Relaxed structures from a DFT study of tricarbonyl(1,3-cyclohexadiene)ruthenium adsorbed on amorphous Si3N4 with 4.3 NH2 and 4.3 NH per nm²

They can include metastable forms and reference structures, such as a clean host or a free molecule. Learned potentials proposed many of the starting structures, and made any amorphous part.

A slab (C9H36N46O3RuSi31), relaxed in r2SCAN+rVV10 with the first 39 atoms held:
126
Lattice="10.7284 0 0 0.5929 10.8538 0 0 0 30" pbc="T T F"
H 2.188 4.547 5
H 5.754 2.33 5.18
H 10.494 4.261 5.169
H 3.997 7.335 5.398
H 6.981 8.052 5.417
H 3.483 2.948 5.589
H 6.258 10.457 5.727
H 5.228 4.859 5.786
Si 1.007 4.577 5.898
H 1.956 8.568 6.009
H 10.335 1.802 6.179
N 3.734 6.919 6.282
Si 5.192 1.868 6.478
N 3.711 2.662 6.536
N 8.811 6.255 6.483
H 2.967 10.382 6.474
N 5.474 0.144 6.553
H 8.732 0.884 6.606
H 11.187 8.916 6.608
N 0.959 6.191 6.706
Si 7.428 7.49 6.714
N 8.138 0.096 6.828
Si 4.791 5.75 6.882
Si 2.231 7.385 6.867
N 10.335 8.554 7.019
N 1.193 3.546 7.276
Si 10.277 6.88 7.401
N 3.258 10.443 7.433
Si 10.619 2.415 7.501
N 6.178 6.616 7.522
Si 6.697 0.455 7.707
N 6.376 2.136 7.84
Si 2.889 3.427 7.774
Si 9.291 9.658 7.783
Si 8.696 4.95 7.914
N 7.897 8.588 7.904
N 9.094 3.269 7.985
N 3.942 4.813 8.137
N 2.371 7.853 8.543
Si 2.262 0.795 8.616
N 0.54 1.139 8.56
Si 3.485 9.26 8.628
Si 7.496 3.029 8.839
N 9.8 5.963 8.787
N 7.275 4.741 8.893
N 3.076 2.262 8.999
N 4.98 8.624 8.992
Si 6.638 8.919 9.037
Si 6.423 6.199 9.216
N 7.101 10.532 9.343
N 9.643 10.527 9.312
Si 3.917 5.095 9.823
N 3.429 10.558 9.806
Si 10.524 0.271 9.895
Si 1.965 7.068 10.101
N 7.026 7.594 10.105
N 5.011 6.282 10.248
N 2.293 5.345 10.272
Si 10.039 5.743 10.448
N 7.787 2.459 10.459
Si 8.425 10.341 10.508
Si 3.653 2.449 10.624
N 4.634 3.792 10.597
Si 4.709 7.945 10.61
N 0.966 9.681 10.596
N 10.526 4.11 10.818
N 11.112 7.052 10.761
N 3.038 7.997 11.136
N 4.743 1.27 11.241
N 10.482 1.354 11.271
Si 9.435 2.773 11.276
Si 4.382 10.707 11.258
Si 1.46 4.257 11.392
Si 10.64 8.577 11.418
N 8.964 8.863 11.361
Si 6.451 1.776 11.545
H 5.086 4.022 11.476
N 8.731 6.027 11.515
Si 7.923 7.512 11.542
N 2.226 2.697 11.587
N 5.259 9.277 11.588
Si 2.143 9.373 11.824
N 7.382 0.387 11.898
Si 1.268 1.399 12.234
H 8.574 5.323 12.228
N 2.948 10.832 12.314
H 5.838 9.142 12.411
H 7.867 10.675 12.728
N 6.193 2.865 12.837
N 9.007 3.206 12.906
N 0.863 8.823 12.865
N 1.552 4.967 12.963
N 7.052 7.668 13.037
H 1.062 5.843 13.084
H 6.92 3.463 13.199
H 6.339 6.978 13.247
H 8.584 2.447 13.43
H 5.379 2.778 13.422
H 9.842 3.474 13.418
H 3.333 6.768 13.478
H 0.981 8.179 13.635
H 1.32 4.339 13.724
N 0.786 1.819 13.84
H 7.653 7.757 13.847
H 3.908 9.192 14.089
H 10.732 1.277 14.186
C 3.847 7.024 14.398
H 1.537 1.714 14.513
C 4.171 8.361 14.735
H 3.728 5.065 15.251
C 4.118 6.064 15.429
H 6.225 5.703 15.573
O 10.874 6.01 15.638
C 1.104 6.616 15.827
C 4.716 8.546 16.045
C 5.425 6.137 16.189
Ru 2.696 7.608 16.176
H 6.743 7.875 16.158
C 1.751 9.27 16.291
H 4.815 9.573 16.384
O 1.226 10.288 16.351
C 5.765 7.588 16.565
H 5.363 5.513 17.082
H 5.848 7.695 17.648
C 2.882 7.189 18.029
O 3.072 6.931 19.129

A slab (C9H36N46O3RuSi31), relaxed in r2SCAN+rVV10 with the first 39 atoms held:
126
Lattice="10.7284 0 0 0.5929 10.8538 0 0 0 30" pbc="T T F"
H 2.188 4.547 5
H 5.754 2.33 5.18
H 10.494 4.261 5.169
H 3.997 7.335 5.398
H 6.981 8.052 5.417
H 3.483 2.948 5.589
H 6.258 10.457 5.727
H 5.228 4.859 5.786
Si 1.007 4.577 5.898
H 1.956 8.568 6.009
H 10.335 1.802 6.179
N 3.734 6.919 6.282
Si 5.192 1.868 6.478
N 3.711 2.662 6.536
N 8.811 6.255 6.483
H 2.967 10.382 6.474
N 5.474 0.144 6.553
H 8.732 0.884 6.606
H 11.187 8.916 6.608
N 0.959 6.191 6.706
Si 7.428 7.49 6.714
N 8.138 0.096 6.828
Si 4.791 5.75 6.882
Si 2.231 7.385 6.867
N 10.335 8.554 7.019
N 1.193 3.546 7.276
Si 10.277 6.88 7.401
N 3.258 10.443 7.433
Si 10.619 2.415 7.501
N 6.178 6.616 7.522
Si 6.697 0.455 7.707
N 6.376 2.136 7.84
Si 2.889 3.427 7.774
Si 9.291 9.658 7.783
Si 8.696 4.95 7.914
N 7.897 8.588 7.904
N 9.094 3.269 7.985
N 3.942 4.813 8.137
N 2.371 7.853 8.543
Si 2.261 0.794 8.617
N 0.538 1.138 8.562
Si 3.485 9.26 8.629
Si 7.495 3.031 8.839
N 9.804 5.96 8.787
N 7.273 4.742 8.889
N 3.076 2.261 8.998
N 4.979 8.623 8.995
Si 6.636 8.919 9.035
Si 6.423 6.199 9.215
N 7.098 10.531 9.344
N 9.64 10.52 9.314
Si 3.917 5.096 9.822
N 3.426 10.557 9.809
Si 10.519 0.27 9.895
Si 1.964 7.067 10.098
N 7.027 7.595 10.103
N 5.013 6.28 10.248
N 2.291 5.346 10.263
Si 10.042 5.739 10.449
N 7.784 2.469 10.461
Si 8.421 10.335 10.509
Si 3.652 2.448 10.623
N 4.631 3.792 10.6
Si 4.709 7.942 10.614
N 0.96 9.68 10.6
N 10.533 4.112 10.836
N 11.11 7.053 10.761
N 3.037 7.994 11.136
N 4.74 1.269 11.241
N 10.475 1.353 11.271
Si 9.43 2.776 11.278
Si 4.378 10.708 11.265
Si 1.471 4.265 11.4
Si 10.635 8.576 11.419
N 8.958 8.86 11.372
Si 6.448 1.775 11.549
H 5.072 4.029 11.482
N 8.722 6.015 11.502
Si 7.923 7.503 11.54
N 2.222 2.695 11.582
N 5.247 9.275 11.599
Si 2.144 9.368 11.818
N 7.377 0.383 11.888
Si 1.264 1.403 12.224
H 8.593 5.322 12.232
N 2.935 10.833 12.311
H 5.855 9.15 12.4
H 7.95 10.722 12.754
N 6.192 2.838 12.86
N 9 3.204 12.91
N 0.863 8.819 12.869
N 1.628 4.99 12.951
N 7.038 7.623 13.032
H 1.319 5.944 13.064
H 6.894 3.473 13.203
H 6.463 6.827 13.282
H 8.549 2.451 13.42
H 5.346 2.796 13.404
H 9.85 3.423 13.422
H 0.97 8.149 13.617
N 0.783 1.844 13.827
H 1.406 4.426 13.759
H 7.611 7.878 13.826
H 4.327 8.431 13.981
H 10.76 1.286 14.214
H 1.548 1.869 14.489
H 2.542 10.098 14.64
O 7.778 10.207 14.916
C 4.06 8.585 15.021
C 6.707 10.23 15.338
O 3.845 2.28 15.373
C 3.051 9.507 15.392
C 4.067 1.193 15.674
H 5.659 7.426 15.868
C 4.78 8.012 16.123
Ru 4.988 10.224 16.149
C 2.903 9.72 16.796
H 3.564 6.557 17.109
H 2.258 10.541 17.094
C 4.015 7.529 17.337
C 2.935 8.542 17.746
H 1.946 8.068 17.751
C 5.567 10.41 17.957
H 4.713 7.359 18.16
H 3.105 8.9 18.762
O 5.86 10.475 19.063

A slab (C9H36N46O3RuSi31), relaxed in r2SCAN+rVV10 with the first 39 atoms held:
126
Lattice="10.7284 0 0 0.5929 10.8538 0 0 0 30" pbc="T T F"
H 2.188 4.547 5
H 5.754 2.33 5.18
H 10.494 4.261 5.169
H 3.997 7.335 5.398
H 6.981 8.052 5.417
H 3.483 2.948 5.589
H 6.258 10.457 5.727
H 5.228 4.859 5.786
Si 1.007 4.577 5.898
H 1.956 8.568 6.009
H 10.335 1.802 6.179
N 3.734 6.919 6.282
Si 5.192 1.868 6.478
N 3.711 2.662 6.536
N 8.811 6.255 6.483
H 2.967 10.382 6.474
N 5.474 0.144 6.553
H 8.732 0.884 6.606
H 11.187 8.916 6.608
N 0.959 6.191 6.706
Si 7.428 7.49 6.714
N 8.138 0.096 6.828
Si 4.791 5.75 6.882
Si 2.231 7.385 6.867
N 10.335 8.554 7.019
N 1.193 3.546 7.276
Si 10.277 6.88 7.401
N 3.258 10.443 7.433
Si 10.619 2.415 7.501
N 6.178 6.616 7.522
Si 6.697 0.455 7.707
N 6.376 2.136 7.84
Si 2.889 3.427 7.774
Si 9.291 9.658 7.783
Si 8.696 4.95 7.914
N 7.897 8.588 7.904
N 9.094 3.269 7.985
N 3.942 4.813 8.137
N 2.371 7.853 8.543
Si 2.264 0.796 8.618
N 0.542 1.137 8.558
Si 3.487 9.26 8.628
Si 7.497 3.028 8.838
N 9.794 5.971 8.784
N 7.274 4.74 8.893
N 3.067 2.268 9.01
N 4.981 8.623 8.995
Si 6.639 8.918 9.038
Si 6.424 6.198 9.216
N 7.103 10.531 9.344
N 9.647 10.529 9.311
Si 3.919 5.09 9.825
N 3.435 10.558 9.805
Si 10.529 0.271 9.895
Si 1.967 7.06 10.1
N 7.029 7.592 10.103
N 5.012 6.279 10.249
N 2.296 5.336 10.277
Si 10.033 5.743 10.439
N 7.787 2.457 10.458
Si 8.429 10.343 10.505
Si 3.648 2.45 10.639
N 4.634 3.79 10.605
Si 4.709 7.942 10.611
N 0.972 9.679 10.597
N 10.519 4.108 10.78
N 0.384 7.048 10.759
N 3.037 7.989 11.138
N 4.743 1.269 11.247
N 10.487 1.355 11.267
Si 9.44 2.774 11.275
Si 4.384 10.703 11.263
Si 1.43 4.25 11.39
Si 10.644 8.577 11.41
N 8.97 8.865 11.353
Si 6.456 1.773 11.539
H 5.109 4.008 11.476
N 8.725 6.022 11.506
Si 7.931 7.514 11.536
N 2.228 2.708 11.623
N 5.261 9.271 11.592
Si 2.149 9.372 11.828
N 7.386 0.385 11.899
H 8.594 5.333 12.24
Si 1.266 1.392 12.254
N 2.952 10.828 12.31
H 5.8 9.122 12.438
H 7.852 10.661 12.717
N 6.208 2.888 12.825
N 9.047 3.233 12.906
N 0.862 8.82 12.864
N 1.304 4.917 12.971
H 1.05 5.892 13.044
N 7.088 7.686 13.045
H 7.004 3.395 13.191
H 6.458 6.941 13.318
H 9.898 3.575 13.353
H 3.317 7.019 13.41
H 8.727 2.454 13.47
H 5.526 2.638 13.525
H 0.932 8.182 13.643
H 2.006 4.683 13.658
H 4.625 4.893 13.835
H 7.718 7.865 13.818
N 0.743 1.738 13.852
H 10.746 1.114 14.182
C 3.94 6.916 14.292
H 1.479 1.761 14.546
C 4.673 5.726 14.529
C 4.002 7.885 15.345
H 3.329 8.733 15.254
H 5.906 8.843 15.355
O 10.986 6.769 15.701
C 5.358 5.672 15.789
H 7.101 6.917 15.828
C 1.344 6.436 15.864
C 5.329 8.18 16.011
H 5.792 4.714 16.059
Ru 3.177 5.956 16.116
C 2.799 4.092 16.298
C 6.109 6.887 16.295
O 2.625 2.962 16.398
H 5.155 8.736 16.934
H 6.288 6.772 17.366
C 3.345 6.431 17.96
O 3.516 6.75 19.046

A slab (C9H36N46O3RuSi31), relaxed in r2SCAN+rVV10 with the first 39 atoms held:
126
Lattice="10.7284 0 0 0.5929 10.8538 0 0 0 30" pbc="T T F"
H 2.188 4.547 5
H 5.754 2.33 5.18
H 10.494 4.261 5.169
H 3.997 7.335 5.398
H 6.981 8.052 5.417
H 3.483 2.948 5.589
H 6.258 10.457 5.727
H 5.228 4.859 5.786
Si 1.007 4.577 5.898
H 1.956 8.568 6.009
H 10.335 1.802 6.179
N 3.734 6.919 6.282
Si 5.192 1.868 6.478
N 3.711 2.662 6.536
N 8.811 6.255 6.483
H 2.967 10.382 6.474
N 5.474 0.144 6.553
H 8.732 0.884 6.606
H 11.187 8.916 6.608
N 0.959 6.191 6.706
Si 7.428 7.49 6.714
N 8.138 0.096 6.828
Si 4.791 5.75 6.882
Si 2.231 7.385 6.867
N 10.335 8.554 7.019
N 1.193 3.546 7.276
Si 10.277 6.88 7.401
N 3.258 10.443 7.433
Si 10.619 2.415 7.501
N 6.178 6.616 7.522
Si 6.697 0.455 7.707
N 6.376 2.136 7.84
Si 2.889 3.427 7.774
Si 9.291 9.658 7.783
Si 8.696 4.95 7.914
N 7.897 8.588 7.904
N 9.094 3.269 7.985
N 3.942 4.813 8.137
N 2.371 7.853 8.543
Si 2.265 0.795 8.617
N 0.544 1.142 8.561
Si 3.486 9.259 8.629
Si 7.495 3.03 8.839
N 9.798 5.965 8.786
N 7.275 4.742 8.893
N 3.079 2.263 9
N 4.98 8.623 8.994
Si 6.636 8.921 9.036
Si 6.422 6.2 9.217
N 7.101 10.532 9.342
N 9.645 10.534 9.307
Si 3.917 5.093 9.823
N 3.431 10.559 9.808
Si 10.525 0.275 9.893
Si 1.97 7.065 10.101
N 7.019 7.598 10.111
N 5.011 6.279 10.245
N 2.294 5.341 10.274
Si 10.039 5.743 10.445
N 7.782 2.46 10.46
Si 8.428 10.344 10.503
Si 3.652 2.447 10.627
N 4.636 3.791 10.604
Si 4.713 7.941 10.616
N 0.968 9.688 10.597
N 10.524 4.109 10.808
N 0.388 7.051 10.756
N 3.04 7.997 11.133
N 4.739 1.267 11.245
N 10.476 1.358 11.27
Si 9.429 2.778 11.272
N 8.972 8.865 11.345
Si 4.378 10.704 11.266
Si 1.455 4.256 11.392
Si 10.645 8.578 11.405
H 5.06 4.052 11.486
N 8.732 6.031 11.512
Si 7.931 7.519 11.539
Si 6.447 1.772 11.55
N 2.223 2.696 11.589
N 5.248 9.273 11.603
Si 2.148 9.367 11.822
N 7.38 0.382 11.894
Si 1.263 1.397 12.227
H 8.585 5.327 12.229
N 2.939 10.833 12.314
H 5.885 9.159 12.384
H 7.877 10.677 12.729
N 6.203 2.809 12.888
N 8.999 3.232 12.894
N 0.865 8.809 12.862
N 1.529 4.957 12.965
N 7.086 7.702 13.046
H 1.065 5.846 13.088
H 6.847 3.534 13.156
H 5.303 2.859 13.335
H 6.383 7.009 13.276
H 8.518 2.515 13.425
H 9.834 3.481 13.414
H 0.999 8.092 13.561
H 1.307 4.331 13.728
N 0.773 1.81 13.837
H 7.723 7.783 13.831
O 4.461 6.092 13.884
H 10.682 1.305 14.153
H 4.574 9.313 14.252
H 1.508 1.669 14.52
C 3.781 6.445 14.737
H 2.21 9.637 14.928
C 4.385 9.602 15.287
H 4.515 10.692 15.319
O 10.656 6.627 15.425
C 2.951 9.27 15.633
C 1.018 6.807 15.74
H 6.093 8.319 15.672
C 5.366 8.905 16.238
Ru 2.832 7.114 16.258
H 5.944 9.643 16.808
C 2.547 9.168 17
C 4.636 8 17.207
C 2.869 5.521 17.308
H 1.569 9.477 17.349
H 5.266 7.342 17.797
O 2.929 4.567 17.942
C 3.447 8.482 17.851
H 3.196 8.26 18.881

A slab (C9H36N46O3RuSi31), relaxed in r2SCAN+rVV10 with the first 39 atoms held:
126
Lattice="10.7284 0 0 0.5929 10.8538 0 0 0 30" pbc="T T F"
H 2.188 4.547 5
H 5.754 2.33 5.18
H 10.494 4.261 5.169
H 3.997 7.335 5.398
H 6.981 8.052 5.417
H 3.483 2.948 5.589
H 6.258 10.457 5.727
H 5.228 4.859 5.786
Si 1.007 4.577 5.898
H 1.956 8.568 6.009
H 10.335 1.802 6.179
N 3.734 6.919 6.282
Si 5.192 1.868 6.478
N 3.711 2.662 6.536
N 8.811 6.255 6.483
H 2.967 10.382 6.474
N 5.474 0.144 6.553
H 8.732 0.884 6.606
H 11.187 8.916 6.608
N 0.959 6.191 6.706
Si 7.428 7.49 6.714
N 8.138 0.096 6.828
Si 4.791 5.75 6.882
Si 2.231 7.385 6.867
N 10.335 8.554 7.019
N 1.193 3.546 7.276
Si 10.277 6.88 7.401
N 3.258 10.443 7.433
Si 10.619 2.415 7.501
N 6.178 6.616 7.522
Si 6.697 0.455 7.707
N 6.376 2.136 7.84
Si 2.889 3.427 7.774
Si 9.291 9.658 7.783
Si 8.696 4.95 7.914
N 7.897 8.588 7.904
N 9.094 3.269 7.985
N 3.942 4.813 8.137
N 2.371 7.853 8.543
Si 2.261 0.797 8.612
N 0.542 1.14 8.557
Si 3.483 9.262 8.632
Si 7.497 3.027 8.84
N 9.796 5.964 8.794
N 7.271 4.738 8.889
N 3.077 2.261 8.994
N 4.982 8.64 9.031
Si 6.644 8.913 9.041
Si 6.42 6.195 9.21
N 7.101 10.528 9.341
N 9.645 10.539 9.307
Si 3.914 5.097 9.825
N 3.421 10.561 9.804
Si 10.529 0.269 9.893
Si 1.953 7.065 10.104
N 7.059 7.572 10.08
N 5.008 6.289 10.239
N 2.285 5.344 10.264
N 7.786 2.465 10.463
Si 10.031 5.741 10.458
Si 8.426 10.358 10.504
Si 3.651 2.443 10.618
N 4.626 3.794 10.605
Si 4.68 7.942 10.63
N 0.97 9.674 10.587
N 10.521 4.117 10.849
N 11.102 7.052 10.772
N 4.745 1.26 11.216
N 3.02 7.985 11.153
Si 4.384 10.699 11.249
N 10.488 1.35 11.268
Si 9.435 2.765 11.289
N 8.963 8.875 11.336
Si 1.468 4.259 11.404
Si 10.635 8.588 11.416
Si 6.45 1.766 11.542
H 5.035 3.993 11.514
N 8.703 6.02 11.531
Si 7.944 7.529 11.507
N 2.223 2.69 11.58
N 5.273 9.26 11.617
Si 2.137 9.374 11.833
N 7.395 0.392 11.899
Si 1.276 1.392 12.232
H 8.705 5.415 12.345
N 2.956 10.823 12.311
H 6.43 5.439 12.517
H 5.355 9.107 12.622
H 7.819 10.666 12.711
N 6.169 2.869 12.835
N 9.016 3.155 12.932
N 0.843 8.849 12.864
N 1.621 4.97 12.961
O 7.177 7.728 12.98
H 1.273 5.907 13.106
H 6.985 3.3 13.25
N 6.01 5.863 13.336
H 8.65 2.353 13.438
H 9.855 3.435 13.432
H 5.532 2.52 13.54
C 6.268 7.104 13.731
H 0.908 8.259 13.68
N 0.804 1.81 13.841
H 1.436 4.382 13.762
H 5.325 5.318 13.831
H 3.085 7.199 13.787
H 10.76 1.262 14.2
H 1.567 1.732 14.503
O 6.531 10.747 14.665
C 3.334 7.391 14.825
H 2.988 9.551 14.793
C 6.108 9.691 14.895
H 4.013 5.4 15.236
Ru 5.369 8.023 15.318
C 3.281 8.693 15.39
C 3.889 6.386 15.683
C 6.646 7.484 16.61
C 3.796 8.804 16.718
C 3.489 6.342 17.145
H 3.91 9.812 17.106
H 2.504 5.866 17.235
O 7.384 7.145 17.425
H 4.188 5.705 17.691
C 3.455 7.753 17.752
H 2.463 7.962 18.171
H 4.159 7.828 18.583
